Relaxed crystal structures

Cs2KAu3P2 (R-3m), relaxed in HSEsol:
{"group": "R-3m", "cell": {"a": 6.504, "c": 20.055}, "sites": [["Cs", "6c", 0, 0, 0.4097], ["K", "3a", 0, 0, 0], ["Au", "9d", 0.5, 0, 0.5], ["P", "6c", 0, 0, 0.2388]]}

K3Cu3P2 (R-3m), relaxed in HSEsol:
{"group": "R-3m", "cell": {"a": 5.658, "c": 19.789}, "sites": [["K", "6c", 0, 0, 0.4076], ["K", "3a", 0, 0, 0], ["Cu", "9d", 0.5, 0, 0.5], ["P", "6c", 0, 0, 0.2435]]}

Na3P (P63cm), relaxed in HSEsol:
{"group": "P6_3cm", "cell": {"a": 8.502, "c": 8.705}, "sites": [["Na", "2a", 0, 0, 0.285], ["Na", "4b", "1/3", "2/3", 0.2282], ["Na", "6c", 0.3044, 0, 0.0786], ["Na", "6c", 0.3589, 0, 0.4172], ["P", "6c", 0.3311, 0, 0.7478]]}
